Relaxed surfaces of WGaAlO6 (P312)

Miller indices refer to the conventional cell with roughly a = 4.8 Å, c = 4.3 Å. A slab's termination, or an adsorbate's site, needn't be the most stable one. Unless it was free, the lattice is the bulk crystal's, which may come from another functional.

A (0001) slab (6 Al, 6 Ga, 36 O and 6 W atoms), relaxed in r2SCAN+rVV10:
54
Lattice="4.8149 0 0 0 8.3396 0 0 0 27.624" pbc="T T F"
O 0.896 1.483 8.198
O 3.269 2.718 8.171
O 3.428 0.035 8.26
O 0.979 4.242 8.366
O 3.294 5.423 8.425
O 0.778 7.035 8.455
Ga 2.515 6.995 9.024
W 0.094 0.409 9.207
W 2.488 3.787 9.205
Al 0.08 5.532 9.224
O 1.698 0.012 10.502
O 4.098 4.239 10.516
O 3.939 6.813 10.512
O 4.05 1.423 10.587
O 1.718 2.705 10.596
O 1.436 5.62 10.554
Al 2.459 1.36 11.618
Ga 0.057 2.811 11.622
Ga 2.36 6.925 11.716
Al 4.774 5.56 11.765
O 3.249 0.035 12.685
O 0.851 1.303 12.685
O 3.179 2.805 12.701
O 0.828 4.208 12.721
O 3.211 5.519 12.733
O 0.725 6.933 12.728
W 2.411 4.164 13.821
W 4.811 8.334 13.803
O 1.58 0.038 14.903
O 4.012 1.35 14.891
O 1.682 2.763 14.896
O 3.973 4.205 14.939
O 1.556 5.472 14.939
O 4.043 6.975 14.923
Al 2.449 1.39 15.859
Ga 0.047 2.756 15.908
Al 4.763 5.529 16.006
Ga 2.35 6.981 16.002
O 3.172 5.593 17.037
O 0.69 6.875 17.028
O 3.124 0.07 17.108
O 0.971 1.45 17.07
O 3.283 2.643 17.112
O 0.709 4.182 17.122
Al 2.327 1.362 18.4
W 2.313 4.579 18.417
W 4.735 7.957 18.419
Ga 4.707 2.825 18.6
O 3.929 1.253 19.199
O 1.63 2.865 19.169
O 1.429 0.072 19.258
O 3.794 4.205 19.364
O 1.511 5.653 19.426
O 3.953 6.888 19.453

A (11-20) slab (5 Al, 5 Ga, 30 O and 5 W atoms), relaxed in r2SCAN+rVV10:
45
Lattice="4.2947 0 0 0 8.3396 0 0 0 26.0293" pbc="T T F"
O 1.613 4.171 7.19
O 0.712 7.091 7.261
O 0.917 1.412 7.477
Ga 1.805 5.714 8.02
Al 1.987 2.82 8.219
W 0.086 0.071 8.328
O 3.031 1.36 8.822
O 2.996 6.979 8.86
O 3.308 3.956 9.089
O 1.125 2.772 9.828
O 1.075 5.566 9.818
O 1.037 8.29 9.835
Ga 2.217 1.43 10.643
W 4.269 4.171 10.59
Al 2.179 6.882 10.572
O 3.198 5.559 11.354
O 3.196 8.269 11.384
O 3.231 2.802 11.484
O 1.121 4.114 12.183
O 1.103 6.987 12.175
O 1.107 1.347 12.279
Al 2.147 2.797 13.015
Ga 2.147 5.53 13.015
W 0 8.314 13.015
O 3.187 1.347 13.75
O 3.173 4.114 13.846
O 3.192 6.987 13.854
O 1.064 2.802 14.545
O 1.099 8.269 14.646
O 1.097 5.559 14.675
Ga 2.077 1.43 15.386
W 0.025 4.171 15.439
Al 2.116 6.882 15.457
O 3.169 2.772 16.201
O 3.219 5.566 16.212
O 3.258 8.29 16.194
O 0.986 3.956 16.941
O 1.264 1.36 17.207
O 1.299 6.979 17.17
W 4.209 0.071 17.701
Al 2.307 2.82 17.81
Ga 2.49 5.714 18.009
O 3.378 1.412 18.552
O 2.682 4.171 18.839
O 3.583 7.091 18.769

A (0001) slab (10 Al, 10 Ga, 60 O and 10 W atoms), relaxed in r2SCAN+rVV10 with the first 34 atoms held:
90
Lattice="4.8149 0 0 0 8.3396 0 0 0 36.2134" pbc="T T F"
O 1.578 0.045 14.911
O 3.987 1.344 14.911
O 1.658 2.781 14.911
O 3.985 4.215 14.911
O 1.579 5.513 14.911
O 4.065 6.951 14.911
Al 2.407 1.39 15.959
Ga 0 2.78 15.959
Al 0 5.56 15.959
Ga 2.407 6.95 15.959
O 3.237 0.045 17.007
O 0.828 1.344 17.007
O 3.157 2.781 17.007
O 0.83 4.215 17.007
O 3.236 5.513 17.007
O 0.749 6.951 17.007
W 0 0 18.107
W 2.407 4.17 18.107
O 1.578 0.045 19.206
O 3.987 1.344 19.206
O 1.658 2.781 19.206
O 3.985 4.215 19.206
O 1.579 5.513 19.206
O 4.065 6.951 19.206
Al 2.407 1.39 20.254
Ga 0 2.78 20.254
Al 0 5.56 20.254
Ga 2.407 6.95 20.254
O 3.237 0.045 21.302
O 0.828 1.344 21.302
O 3.157 2.781 21.302
O 0.83 4.215 21.302
O 3.236 5.513 21.302
O 0.749 6.951 21.302
O 0.896 1.487 8.194
O 3.269 2.724 8.165
O 3.425 0.038 8.263
O 0.978 4.248 8.366
O 3.294 5.431 8.427
O 0.779 7.039 8.456
Ga 2.514 7 9.04
W 0.095 0.412 9.203
W 2.49 3.794 9.199
Al 0.081 5.538 9.228
O 1.699 0.017 10.503
O 4.099 4.245 10.512
O 3.937 6.819 10.515
O 4.056 1.429 10.586
O 1.724 2.709 10.593
O 1.435 5.629 10.556
Al 2.465 1.357 11.609
Ga 0.062 2.824 11.606
Ga 2.36 6.928 11.733
Al 4.773 5.575 11.772
O 3.248 0.042 12.69
O 0.852 1.318 12.686
O 3.182 2.801 12.697
O 0.83 4.214 12.716
O 3.208 5.514 12.727
O 0.72 6.953 12.728
W 0.004 0.029 13.808
W 2.413 4.141 13.812
W 2.403 4.199 22.406
W 4.809 8.311 22.401
O 1.577 0.044 23.498
O 4.014 1.344 23.487
O 1.687 2.783 23.485
O 3.974 4.212 23.523
O 1.555 5.488 23.527
O 4.041 6.971 23.516
Al 2.449 1.405 24.441
Ga 0.047 2.759 24.481
Al 4.757 5.527 24.604
Ga 2.345 6.994 24.608
O 3.167 5.598 25.628
O 0.683 6.879 25.62
O 3.124 0.075 25.701
O 0.972 1.46 25.658
O 3.285 2.649 25.699
O 0.708 4.187 25.71
Al 2.327 1.368 26.985
W 2.312 4.582 27.01
W 4.732 7.964 27.014
Ga 4.708 2.83 27.174
O 1.429 0.079 27.847
O 3.928 1.261 27.786
O 1.628 2.869 27.757
O 3.797 4.208 27.95
O 1.512 5.657 28.02
O 3.953 6.894 28.048
